Relaxed crystal structures

CaAg2Al (Pnma), relaxed in r2SCAN:
{"group": "Pnma", "cell": {"a": 7.741, "b": 7.239, "c": 6.012}, "sites": [["Ca", "4c", 0.0281, 0.25, 0.1474], ["Ag", "8d", 0.1748, 0.054, 0.5847], ["Al", "4c", 0.3735, 0.25, 0.85]]}

Sr2CaPd (Pnma), relaxed in r2SCAN:
{"group": "Pnma", "cell": {"a": 7.967, "b": 10.418, "c": 7.084}, "sites": [["Sr", "8d", 0.1697, 0.0703, 0.1749], ["Ca", "4c", 0.052, 0.25, 0.664], ["Pd", "4c", 0.3747, 0.25, 0.4743]]}

CaAu2Al (Pnma), relaxed in r2SCAN:
{"group": "Pnma", "cell": {"a": 7.534, "b": 7.088, "c": 6.123}, "sites": [["Ca", "4c", 0.0213, 0.25, 0.1553], ["Au", "8d", 0.1813, 0.0515, 0.5776], ["Al", "4c", 0.3723, 0.25, 0.8493]]}
